Relaxed point defects in CuLiP2N4 (C2221)

Each is one defect in a periodic cell, named by the atoms that it adds and removes. Nearby atoms may have rearranged, and its site needn't be the most stable one. Unless it was free, the lattice is the bulk crystal's, which may come from another functional.

One N vacancy (Cu16Li16N63P32, charge -3), loosely relaxed in r2SCAN:
127
Lattice="6.9865 -6.9604 -6.3573 6.9865 6.9604 -6.3573 6.9865 -6.9604 6.3573" pbc="T T T"
P 13.956 -1.295 -11.157
N 12.695 -0.287 -10.86
N 14.235 -2.211 -9.858
N 10.822 1.285 -9.795
Cu 12.431 -3.453 -9.523
P 11.791 -0.009 -9.528
N 10.762 -1.254 -9.265
N 9.226 -3.195 -8.269
N 16.064 -3.112 -8.215
N 12.718 0.21 -8.207
N 9.213 3.805 -8.242
Li 17.232 -4.933 -7.952
Li 10.449 -4.816 -7.964
Li 14.007 -1.437 -7.958
Li 10.468 2.142 -7.996
P 10.403 -2.133 -7.927
N 11.703 -3.151 -7.656
N 13.623 -4.712 -6.593
N 10.051 -1.234 -6.609
Cu 18.992 -6.816 -6.364
Cu 11.892 -0.025 -6.365
Cu 8.486 3.451 -6.378
Cu 11.947 -6.952 -6.344
P 16.158 -6.965 -6.327
Cu 15.433 -3.467 -6.326
P 12.609 -3.448 -6.341
P 9.038 0.17 -6.31
N 10.307 1.348 -6.201
N 10.122 -5.651 -6.105
N 13.656 -2.21 -6.081
N 17.188 -5.739 -6.043
Cu 8.209 -2.367 -5.744
N 8.243 -7.245 -5.067
N 15.225 -7.272 -5.026
N 11.669 -3.723 -5.036
P 13.961 -8.309 -4.776
Li 13.952 -5.61 -4.767
Li 6.992 -5.519 -4.788
P 10.391 -4.764 -4.768
P 17.517 -4.786 -4.771
P 13.982 -1.303 -4.783
Li 7.116 1.36 -4.795
P 10.5 2.168 -4.824
Li 10.424 -2.073 -4.741
N 12.688 -7.284 -4.515
N 16.223 -3.764 -4.505
N 12.699 -0.298 -4.532
N 9.209 3.181 -4.494
N 9.141 -3.765 -4.433
N 5.947 -0.266 -4.399
P 7.52 -1.059 -4.128
N 14.261 -9.218 -3.484
N 10.752 -5.716 -3.489
N 14.284 -2.189 -3.468
N 10.748 1.219 -3.502
N 3.843 1.253 -3.479
Cu 5.446 -3.324 -3.328
P 11.778 -6.97 -3.183
Cu 8.978 -6.921 -3.193
Cu 15.991 -6.93 -3.232
Cu 12.464 -3.475 -3.208
P 15.285 -3.455 -3.206
P 4.91 0.016 -3.202
P 11.78 -0.037 -3.208
Cu 9.026 0.122 -3.205
P 8.248 3.495 -3.197
N 7.187 -2.382 -3.073
N 14.221 -4.674 -2.951
P 8.268 -3.572 -3.044
N 10.793 -8.253 -2.904
N 7.377 -4.919 -2.873
N 3.871 -1.261 -2.923
N 10.762 -1.283 -2.896
N 7.232 2.257 -2.88
N 12.696 -6.619 -1.907
N 12.734 0.203 -1.933
N 9.313 -3.323 -1.809
N 5.712 0.333 -1.804
Li 14.096 -8.245 -1.734
P 10.459 -9.19 -1.608
P 6.992 -5.736 -1.556
P 13.956 -5.615 -1.644
Li 10.615 -4.904 -1.585
P 3.52 -2.15 -1.607
P 10.482 -2.197 -1.578
Li 13.974 -1.399 -1.61
P 6.972 1.359 -1.553
N 15.299 -6.529 -1.453
Li 7.002 -1.292 -1.482
N 11.502 -10.428 -1.4
N 8.246 -6.778 -1.273
N 4.749 -3.203 -1.321
N 11.793 -3.166 -1.329
N 8.264 0.399 -1.236
N 13.541 -11.89 -0.296
N 13.499 -9.24 -0.29
N 10.243 -8.254 -0.279
N 6.673 -4.783 -0.273
N 13.673 -4.739 -0.297
N 10.132 -1.292 -0.276
N 3.206 -1.246 -0.284
P 12.647 -10.512 -0.198
P 9.229 -6.989 0.006
P 5.678 -3.498 -0.02
Cu 8.483 -3.535 0.005
P 12.68 -3.48 -0.008
P 2.176 0.014 -0.024
Cu 12.236 -7.742 0.149
N 10.175 -5.7 0.252
N 6.695 -2.238 0.254
N 13.677 -2.207 0.252
N 11.766 -10.755 1.235
N 8.285 -7.265 1.323
N 11.737 -3.754 1.295
N 4.774 -3.743 1.323
Li 10.559 -9.103 1.573
Li 7.017 -5.598 1.583
P 10.493 -4.82 1.562
Li 3.502 -2.109 1.586
Li 10.46 -2.129 1.593
N 9.209 -3.811 1.851
Cu 9.07 -6.972 3.163
Cu 5.48 -3.547 3.198
P 8.301 -3.501 3.184
N 7.289 -4.774 3.437
P 6.984 -5.696 4.739
N 8.263 -6.716 4.997

One N vacancy (Cu16Li16N63P32, charge +1), loosely relaxed in r2SCAN:
127
Lattice="6.9865 -6.9604 -6.3573 6.9865 6.9604 -6.3573 6.9865 -6.9604 6.3573" pbc="T T T"
P 13.954 -1.334 -11.115
N 12.695 -0.299 -10.856
N 14.264 -2.229 -9.801
Cu 12.481 -3.483 -9.532
P 11.784 -0.003 -9.533
N 10.779 -1.271 -9.258
N 9.208 -3.204 -8.216
N 16.203 -3.196 -8.216
N 12.704 0.286 -8.216
N 9.207 3.776 -8.214
Li 10.476 -4.846 -8.014
Li 13.983 -1.363 -7.952
Li 17.472 -4.845 -7.943
P 10.478 -2.167 -7.942
Li 10.476 2.095 -7.946
N 11.733 -3.214 -7.667
N 13.667 -4.752 -6.613
N 10.168 -1.275 -6.625
Cu 8.549 -3.542 -6.351
P 12.678 -3.471 -6.36
Cu 15.468 -3.471 -6.355
P 9.166 -0.002 -6.354
Cu 11.962 0 -6.357
Cu 8.493 3.482 -6.354
P 9.173 -6.992 -6.321
N 17.163 -5.696 -6.09
N 6.714 -2.223 -6.082
N 13.68 -2.205 -6.094
N 10.178 1.26 -6.083
N 6.689 4.742 -6.088
N 8.244 -7.263 -5.019
N 15.235 -7.243 -5.04
N 11.772 -3.74 -5.022
N 8.257 -0.287 -5.03
P 13.969 -8.268 -4.778
Li 6.966 -5.601 -4.768
Li 13.978 -5.585 -4.761
P 10.472 -4.782 -4.801
P 17.467 -4.796 -4.772
Li 10.479 -2.096 -4.764
P 6.992 -1.314 -4.764
P 13.98 -1.307 -4.772
Li 6.992 1.372 -4.765
P 10.484 2.157 -4.763
N 12.692 -7.235 -4.522
N 9.202 -3.757 -4.509
N 16.205 -3.764 -4.495
N 5.725 -0.287 -4.488
N 12.716 -0.282 -4.501
N 9.209 3.179 -4.492
N 14.269 -9.167 -3.46
N 10.77 -5.706 -3.479
N 17.765 -5.697 -3.453
N 14.269 -2.215 -3.452
N 7.284 -2.214 -3.445
N 10.797 1.263 -3.44
P 11.785 -6.964 -3.191
Cu 15.974 -6.962 -3.179
Cu 9.011 -6.909 -3.189
Cu 5.499 -3.497 -3.184
P 8.284 -3.482 -3.174
P 15.281 -3.482 -3.183
Cu 12.496 -3.435 -3.197
P 4.797 0.002 -3.181
Cu 9.005 0.003 -3.171
P 11.809 0 -3.175
P 8.293 3.471 -3.17
N 10.785 -8.23 -2.909
N 7.286 -4.754 -2.912
N 14.275 -4.742 -2.906
N 3.789 -1.262 -2.906
N 10.805 -1.271 -2.905
N 7.28 2.208 -2.895
N 12.697 -6.662 -1.87
N 9.221 -3.199 -1.872
N 12.744 0.276 -1.855
N 5.675 0.309 -1.827
P 10.484 -9.127 -1.589
Li 13.961 -8.328 -1.591
P 6.983 -5.648 -1.588
P 13.971 -5.645 -1.591
Li 10.479 -4.855 -1.602
P 3.503 -2.185 -1.61
P 10.484 -2.168 -1.589
Li 6.985 -1.372 -1.596
Li 14.005 -1.372 -1.584
P 6.978 1.317 -1.576
N 11.756 -10.147 -1.316
N 8.25 -6.674 -1.318
N 15.232 -6.678 -1.316
N 4.763 -3.205 -1.33
N 11.748 -3.201 -1.32
N 8.237 0.278 -1.319
N 13.684 -11.697 -0.271
N 10.181 -8.224 -0.274
N 6.69 -4.739 -0.273
N 13.68 -4.746 -0.271
N 3.212 -1.29 -0.251
N 10.173 -1.268 -0.276
P 12.673 -10.434 0.002
P 9.175 -6.958 -0.004
Cu 11.968 -6.959 0
P 5.675 -3.481 -0.002
Cu 8.472 -3.478 -0.011
P 12.667 -3.484 -0.002
Cu 4.848 -0.048 -0.01
P 9.166 -0.001 -0.003
Cu 11.964 0.003 -0.008
N 10.178 -5.688 0.262
N 6.659 -2.192 0.257
N 11.749 -10.728 1.316
N 8.264 -7.246 1.323
N 4.757 -3.77 1.315
N 11.747 -3.763 1.316
Li 10.48 -9.07 1.583
Li 6.986 -5.586 1.582
P 10.479 -4.787 1.576
Li 3.485 -2.137 1.617
Li 10.486 -2.102 1.587
N 9.213 -3.757 1.852
N 10.776 -5.697 2.889
Cu 8.989 -6.931 3.188
Cu 5.491 -3.477 3.175
P 8.291 -3.472 3.166
N 7.287 -4.738 3.44
P 6.995 -5.622 4.765
N 8.317 -6.602 5.041

One N vacancy (Cu16Li16N63P32, charge -1), loosely relaxed in r2SCAN:
127
Lattice="6.9865 -6.9604 -6.3573 6.9865 6.9604 -6.3573 6.9865 -6.9604 6.3573" pbc="T T T"
P 13.976 -1.333 -11.124
N 12.681 -0.324 -10.86
N 14.255 -2.23 -9.793
N 10.784 1.245 -9.81
Cu 12.469 -3.474 -9.494
P 15.272 -3.485 -9.53
P 11.788 -0.024 -9.533
N 10.777 -1.29 -9.241
N 9.214 -3.245 -8.209
N 16.211 -3.199 -8.226
N 12.724 0.277 -8.228
N 9.232 3.763 -8.223
Li 17.499 -4.87 -7.963
Li 14.03 -1.34 -7.973
Li 10.49 2.125 -7.964
Li 10.52 -4.893 -7.93
P 10.472 -2.19 -7.919
N 11.743 -3.198 -7.613
N 13.675 -4.721 -6.585
N 10.165 -1.276 -6.618
Cu 8.611 -3.838 -6.377
Cu 15.491 -3.484 -6.355
P 9.178 0.001 -6.361
Cu 11.973 -0.003 -6.365
Cu 8.486 3.55 -6.367
Cu 18.922 -6.977 -6.34
P 12.713 -3.409 -6.302
Cu 11.57 -6.544 -6.222
N 17.146 -5.707 -6.089
N 13.75 -2.151 -6.133
N 10.182 1.273 -6.112
N 6.679 4.717 -6.073
N 8.233 -7.289 -5.07
N 8.25 -0.275 -5.052
N 15.222 -7.245 -5.029
N 11.892 -3.549 -4.907
P 13.948 -8.272 -4.763
Li 7.005 -5.641 -4.807
P 10.766 -4.813 -4.798
P 17.478 -4.813 -4.773
Li 10.461 -2.132 -4.768
P 7.007 -1.333 -4.779
P 14.001 -1.284 -4.781
Li 6.993 1.364 -4.751
P 10.459 2.181 -4.797
Li 13.961 -5.59 -4.741
N 12.696 -7.25 -4.48
N 9.323 -3.861 -4.546
N 16.224 -3.777 -4.495
N 12.704 -0.289 -4.492
N 9.188 3.194 -4.508
N 5.753 -0.294 -4.449
N 7.354 -2.256 -3.494
N 14.33 -2.196 -3.48
N 10.731 1.26 -3.496
N 14.28 -9.18 -3.449
Cu 9.042 -6.877 -3.277
N 10.899 -5.628 -3.345
P 8.367 -3.541 -3.251
Cu 15.981 -6.965 -3.185
Cu 5.538 -3.485 -3.19
P 15.304 -3.476 -3.181
P 4.8 0.001 -3.153
Cu 8.941 0.006 -3.162
P 11.73 -0.003 -3.206
P 11.82 -6.956 -3.136
Cu 12.567 -3.411 -3.054
N 7.309 -4.773 -2.954
N 10.792 -8.214 -2.891
N 14.291 -4.74 -2.89
N 3.802 -1.273 -2.923
N 10.728 -1.265 -2.918
N 7.276 2.211 -2.881
N 9.232 -3.235 -1.893
N 12.566 0.335 -1.864
N 12.761 -6.725 -1.827
N 5.645 0.338 -1.789
P 10.484 -9.127 -1.589
Li 14.017 -8.343 -1.582
P 13.988 -5.653 -1.576
P 7.003 -5.642 -1.619
Li 10.501 -4.832 -1.566
P 10.457 -2.173 -1.6
P 3.495 -2.143 -1.582
Li 6.951 -1.386 -1.602
Li 13.836 -1.422 -1.6
P 6.95 1.332 -1.551
N 11.746 -10.162 -1.319
N 15.263 -6.67 -1.323
N 8.288 -6.648 -1.346
N 4.776 -3.175 -1.343
N 11.739 -3.168 -1.287
N 8.204 0.28 -1.303
N 13.68 -11.723 -0.311
N 10.173 -8.231 -0.266
N 13.653 -4.765 -0.258
N 6.685 -4.734 -0.303
N 10.126 -1.285 -0.28
N 3.18 -1.234 -0.294
P 2.112 0.115 -0.108
P 12.686 -10.45 -0.013
Cu 11.987 -6.973 0.036
P 9.182 -6.946 -0.014
P 5.674 -3.467 -0.018
Cu 8.472 -3.493 -0.023
P 12.658 -3.493 0.022
P 9.14 -0.006 0.003
N 13.667 -9.177 0.262
N 10.207 -5.696 0.268
N 6.676 -2.203 0.271
N 11.767 -10.758 1.308
N 8.252 -7.19 1.303
N 4.745 -3.757 1.297
N 11.74 -3.77 1.342
Li 10.509 -9.086 1.588
Li 6.965 -5.576 1.564
P 10.477 -4.801 1.595
Li 10.467 -2.115 1.594
Li 3.432 -2.032 1.563
N 9.202 -3.783 1.856
N 10.773 -5.701 2.909
Cu 8.991 -6.968 3.183
Cu 5.474 -3.459 3.158
P 8.278 -3.505 3.176
N 7.251 -4.758 3.424
P 6.921 -5.694 4.719
N 8.05 -6.849 4.936

One N vacancy (Cu16Li16N63P32, charge -2, atomic moments summing to 0.7 μB), loosely relaxed in r2SCAN:
127
Lattice="6.9865 -6.9604 -6.3573 6.9865 6.9604 -6.3573 6.9865 -6.9604 6.3573" pbc="T T T"
P 13.958 -1.306 -11.152
N 12.689 -0.301 -10.858
N 14.242 -2.224 -9.852
N 10.817 1.28 -9.805
Cu 12.442 -3.456 -9.519
P 11.786 -0.01 -9.527
N 10.752 -1.248 -9.246
N 9.206 -3.189 -8.238
N 16.096 -3.137 -8.224
N 12.715 0.216 -8.208
N 9.211 3.8 -8.243
Li 17.291 -4.912 -7.962
Li 10.445 -4.821 -7.96
Li 14.001 -1.431 -7.959
Li 10.466 2.144 -8.004
P 10.402 -2.135 -7.919
N 11.704 -3.151 -7.657
N 13.639 -4.714 -6.612
N 10.018 -1.254 -6.583
Cu 18.982 -6.84 -6.358
P 12.624 -3.453 -6.351
Cu 11.909 -0.005 -6.358
Cu 8.48 3.464 -6.383
Cu 11.943 -6.951 -6.345
P 16.158 -6.968 -6.337
Cu 15.443 -3.47 -6.34
P 9.049 0.184 -6.33
N 10.304 1.344 -6.205
N 17.178 -5.727 -6.061
N 10.119 -5.648 -6.101
N 13.66 -2.21 -6.083
Cu 8.243 -2.46 -5.813
N 8.24 -7.249 -5.063
N 15.217 -7.259 -5.04
N 11.689 -3.733 -5.042
P 13.96 -8.301 -4.776
Li 6.981 -5.551 -4.785
Li 13.954 -5.602 -4.773
P 10.412 -4.764 -4.771
P 17.503 -4.788 -4.777
P 13.982 -1.305 -4.781
Li 7.087 1.368 -4.819
P 10.499 2.168 -4.825
Li 10.51 -2.068 -4.734
N 12.687 -7.274 -4.515
N 16.215 -3.765 -4.508
N 12.695 -0.3 -4.525
N 9.208 3.175 -4.509
N 9.167 -3.733 -4.434
N 5.945 -0.278 -4.392
P 7.459 -1.091 -4.146
N 14.266 -9.205 -3.478
N 10.752 -5.705 -3.484
N 14.281 -2.188 -3.464
N 10.728 1.213 -3.509
N 3.85 1.25 -3.476
Cu 5.42 -3.372 -3.294
P 11.775 -6.966 -3.187
Cu 8.978 -6.932 -3.192
Cu 15.986 -6.922 -3.247
Cu 12.465 -3.478 -3.202
P 15.28 -3.457 -3.206
P 4.896 0.008 -3.19
Cu 9.022 0 -3.194
P 11.78 -0.023 -3.201
P 8.261 3.483 -3.203
P 8.277 -3.576 -3.054
N 7.161 -2.405 -3.14
N 14.215 -4.677 -2.953
N 10.783 -8.244 -2.912
N 7.387 -4.919 -2.883
N 3.864 -1.265 -2.924
N 10.759 -1.272 -2.887
N 7.258 2.227 -2.902
N 12.693 -6.63 -1.9
N 12.72 0.237 -1.916
N 9.287 -3.296 -1.804
N 5.717 0.319 -1.806
Li 14.083 -8.255 -1.716
P 10.464 -9.176 -1.612
P 6.994 -5.734 -1.56
P 13.954 -5.615 -1.647
Li 10.6 -4.9 -1.579
P 3.512 -2.153 -1.605
P 10.481 -2.193 -1.569
Li 13.967 -1.386 -1.607
P 6.98 1.347 -1.566
N 15.3 -6.532 -1.461
Li 6.983 -1.323 -1.482
N 11.559 -10.37 -1.394
N 8.246 -6.773 -1.275
N 4.747 -3.203 -1.318
N 11.782 -3.172 -1.327
N 8.266 0.361 -1.27
N 13.575 -11.845 -0.284
N 10.24 -8.246 -0.281
N 6.676 -4.78 -0.279
N 13.668 -4.743 -0.3
N 10.142 -1.29 -0.266
N 3.201 -1.243 -0.287
P 12.653 -10.491 -0.157
N 13.502 -9.19 -0.174
P 9.222 -6.985 0.008
P 5.678 -3.5 -0.016
Cu 8.481 -3.53 0.023
P 12.678 -3.482 -0.008
P 2.171 0.014 -0.021
Cu 12.229 -7.64 0.09
N 10.17 -5.695 0.259
N 6.693 -2.239 0.26
N 13.677 -2.211 0.251
N 11.755 -10.749 1.244
N 8.282 -7.263 1.326
N 4.776 -3.751 1.326
N 11.744 -3.758 1.3
Li 10.546 -9.099 1.569
Li 7.017 -5.595 1.586
P 10.496 -4.816 1.569
Li 3.499 -2.109 1.581
Li 10.472 -2.125 1.603
N 9.221 -3.799 1.868
Cu 9.057 -6.97 3.168
Cu 5.487 -3.53 3.189
P 8.3 -3.494 3.19
N 7.288 -4.765 3.44
P 6.985 -5.675 4.749
N 8.257 -6.705 5.003

One N vacancy (Cu16Li16N63P32, charge -4, atomic moments summing to 0.7 μB), loosely relaxed in r2SCAN:
127
Lattice="6.9865 -6.9604 -6.3573 6.9865 6.9604 -6.3573 6.9865 -6.9604 6.3573" pbc="T T T"
P 13.953 -1.309 -11.144
N 12.701 -0.283 -10.864
N 14.236 -2.217 -9.844
N 10.822 1.291 -9.806
Cu 12.439 -3.498 -9.508
P 11.799 0.004 -9.538
N 10.785 -1.251 -9.285
N 9.189 -3.111 -8.234
N 16.057 -3.119 -8.208
N 12.728 0.23 -8.219
N 9.201 3.78 -8.22
Li 17.239 -4.921 -7.958
Li 14.01 -1.425 -7.953
Li 10.486 2.145 -7.993
Li 10.361 -4.758 -7.891
P 10.436 -2.104 -7.932
N 11.698 -3.166 -7.659
N 13.632 -4.725 -6.619
N 10.174 -1.186 -6.633
Cu 18.974 -6.833 -6.369
P 12.614 -3.468 -6.351
Cu 11.932 -0.012 -6.368
Cu 8.483 3.395 -6.355
P 16.145 -6.965 -6.349
Cu 15.433 -3.468 -6.32
P 9.101 0.139 -6.283
N 10.331 1.369 -6.187
N 10.144 -5.687 -6.087
N 17.164 -5.724 -6.056
N 13.648 -2.223 -6.082
Cu 8.257 -2.761 -5.872
N 8.244 -7.256 -5.042
N 15.224 -7.264 -5.035
N 11.7 -3.762 -5.034
P 13.955 -8.296 -4.792
Li 13.947 -5.599 -4.771
Li 6.998 -5.528 -4.772
P 10.437 -4.804 -4.753
P 17.501 -4.773 -4.776
P 13.979 -1.32 -4.78
Li 6.989 1.181 -4.771
P 10.526 2.178 -4.809
Li 10.358 -2.052 -4.74
N 5.507 -0.014 -4.56
N 12.684 -7.274 -4.523
N 16.211 -3.763 -4.495
N 12.721 -0.291 -4.53
N 9.238 3.191 -4.473
N 9.179 -3.836 -4.434
P 7.9 -1.102 -4.375
N 14.228 -9.198 -3.488
N 10.78 -5.731 -3.457
N 14.268 -2.212 -3.462
N 10.813 1.241 -3.483
Cu 5.493 -3.21 -3.367
P 15.274 -10.418 -3.161
Cu 8.991 -6.953 -3.172
P 11.798 -6.988 -3.17
Cu 15.991 -6.915 -3.231
Cu 12.463 -3.489 -3.183
P 15.28 -3.47 -3.19
N 7.276 -2.344 -3.232
P 11.814 -0.042 -3.203
P 4.751 0.102 -3.242
Cu 9.1 0.134 -3.151
P 8.251 3.482 -3.197
P 8.284 -3.561 -3.073
N 10.801 -8.264 -2.9
N 7.366 -4.89 -2.875
N 14.228 -4.7 -2.931
N 10.864 -1.322 -2.883
N 3.766 -1.227 -2.888
N 7.242 2.239 -2.904
N 12.726 -6.659 -1.892
N 12.759 0.199 -1.927
N 5.669 0.344 -1.859
N 9.318 -3.312 -1.822
Li 14.172 -8.273 -1.711
P 10.447 -9.187 -1.594
P 6.997 -5.713 -1.563
P 13.977 -5.638 -1.614
P 10.504 -2.208 -1.574
P 3.491 -2.145 -1.598
Li 13.971 -1.414 -1.592
Li 6.932 -1.304 -1.622
P 6.938 1.338 -1.59
Li 10.582 -4.914 -1.543
N 11.49 -10.423 -1.39
N 15.324 -6.546 -1.422
N 8.25 -6.755 -1.273
N 4.756 -3.177 -1.342
N 11.78 -3.214 -1.288
N 8.237 0.362 -1.269
N 13.508 -11.914 -0.274
N 13.529 -9.288 -0.295
N 10.222 -8.243 -0.286
N 6.674 -4.764 -0.277
N 13.682 -4.758 -0.273
N 10.145 -1.278 -0.287
P 12.63 -10.523 -0.188
N 3.186 -1.278 -0.249
P 9.221 -6.984 0.02
P 5.677 -3.477 -0.034
Cu 8.479 -3.498 -0.01
P 12.671 -3.517 0.032
P 2.178 -0.009 0.001
Cu 4.974 0.014 -0.019
Cu 12.391 -7.702 0.05
N 6.692 -2.21 0.226
N 10.104 -5.672 0.313
N 13.661 -2.226 0.273
N 11.748 -10.736 1.239
N 8.269 -7.287 1.321
N 11.721 -3.778 1.336
N 4.787 -3.719 1.318
Li 10.677 -8.99 1.572
Li 7.025 -5.594 1.592
P 10.433 -4.798 1.632
Li 3.506 -2.115 1.6
Li 10.476 -2.115 1.586
N 9.185 -3.723 1.855
N 10.609 -5.599 3.035
Cu 8.987 -6.979 3.171
Cu 5.478 -3.524 3.208
N 7.304 -4.75 3.472
P 6.99 -5.696 4.759
N 8.252 -6.721 5.038

One P vacancy (Cu16Li16N64P31, charge -5), loosely relaxed in r2SCAN:
127
Lattice="6.9865 -6.9604 -6.3573 6.9865 6.9604 -6.3573 6.9865 -6.9604 6.3573" pbc="T T T"
P 13.972 -1.31 -11.125
N 12.716 -0.282 -10.872
N 14.254 -2.236 -9.831
N 10.847 1.308 -9.818
P 11.81 0.012 -9.555
N 10.801 -1.255 -9.316
N 9.234 -3.141 -8.264
N 16.094 -3.163 -8.227
N 12.729 0.238 -8.233
N 9.21 3.763 -8.191
Li 17.282 -4.934 -8.005
P 10.479 -2.147 -7.98
Li 14.008 -1.42 -7.954
Li 10.573 2.182 -7.994
Li 10.386 -4.779 -7.9
N 11.747 -3.196 -7.7
N 10.278 -1.214 -6.694
N 13.67 -4.74 -6.635
Cu 18.962 -6.866 -6.366
P 12.643 -3.487 -6.372
Cu 12.001 -0.011 -6.367
P 9.148 -6.949 -6.337
Cu 11.936 -6.918 -6.344
Cu 15.456 -3.496 -6.332
P 9.261 0.071 -6.324
Cu 8.484 3.408 -6.344
N 10.341 1.362 -6.19
N 10.113 -5.653 -6.075
N 17.153 -5.705 -6.075
N 13.671 -2.241 -6.084
N 6.705 4.725 -6.062
Cu 8.04 -2.23 -5.363
N 11.72 -3.757 -5.056
N 15.241 -7.256 -5.025
N 8.241 -7.24 -5.02
N 8.498 -0.19 -5.03
P 13.973 -8.291 -4.768
Li 13.972 -5.597 -4.768
Li 6.987 -5.458 -4.768
P 17.525 -4.754 -4.79
Li 10.432 -2.048 -4.778
P 13.972 -1.344 -4.768
Li 6.981 0.965 -4.769
P 10.534 2.159 -4.793
P 10.419 -4.755 -4.745
N 12.704 -7.257 -4.512
N 16.225 -3.757 -4.479
N 12.698 -0.339 -4.514
N 5.468 -0.204 -4.507
N 9.246 3.179 -4.491
N 9.222 -3.732 -4.39
Cu 5.93 -2.244 -4.169
N 14.255 -9.182 -3.455
N 10.793 -5.706 -3.461
N 14.274 -2.241 -3.451
N 10.845 1.257 -3.493
P 15.289 -10.427 -3.161
P 11.8 -6.971 -3.173
Cu 8.983 -6.869 -3.168
Cu 16.009 -6.918 -3.193
Cu 12.49 -3.497 -3.204
P 15.303 -3.487 -3.163
P 11.761 -0.033 -3.198
P 4.71 0.067 -3.213
Cu 5.488 3.41 -3.19
P 8.267 3.446 -3.21
Cu 8.702 -0.687 -3.149
P 8.321 -3.534 -2.995
N 7.439 -2.266 -2.995
N 10.791 -8.239 -2.909
N 7.435 -4.91 -2.892
N 14.273 -4.738 -2.902
N 10.764 -1.298 -2.884
N 7.272 2.184 -2.93
N 3.69 -1.213 -2.837
N 12.73 -6.661 -1.882
N 12.731 0.197 -1.92
N 9.411 -3.421 -1.751
N 5.635 0.358 -1.837
P 10.456 -9.183 -1.615
Li 14.222 -8.32 -1.645
P 6.999 -5.695 -1.584
P 13.999 -5.66 -1.575
P 10.502 -2.222 -1.563
P 3.491 -2.148 -1.553
Li 13.936 -1.421 -1.582
P 6.959 1.298 -1.605
Li 10.666 -4.935 -1.531
Li 6.745 -1.356 -1.533
N 11.55 -10.379 -1.428
N 8.226 -6.764 -1.258
N 15.324 -6.6 -1.344
N 11.852 -3.162 -1.309
N 4.736 -3.14 -1.271
N 8.228 0.299 -1.298
N 13.523 -11.871 -0.286
N 10.193 -8.259 -0.295
N 6.661 -4.758 -0.289
N 10.166 -1.279 -0.27
P 12.639 -10.493 -0.184
N 13.521 -9.224 -0.183
N 13.685 -4.776 -0.248
N 3.168 -1.257 -0.217
Cu 12.262 -7.637 -0.04
P 9.198 -6.994 0.02
P 5.669 -3.466 -0.018
Cu 8.465 -3.521 -0.007
P 12.691 -3.514 0.032
P 9.158 -0.01 -0.006
N 10.114 -5.704 0.314
N 6.703 -2.222 0.276
N 11.736 -10.691 1.21
N 8.259 -7.299 1.336
N 11.713 -3.781 1.313
N 4.797 -3.736 1.337
Li 10.535 -9.001 1.6
Li 6.985 -5.604 1.589
P 10.425 -4.802 1.614
Li 3.504 -2.128 1.605
Li 10.469 -2.127 1.575
N 9.176 -3.737 1.843
N 10.62 -5.599 3.011
Cu 8.955 -6.971 3.188
Cu 5.508 -3.522 3.186
N 7.311 -4.759 3.468
P 6.972 -5.695 4.763
N 8.229 -6.723 5.056
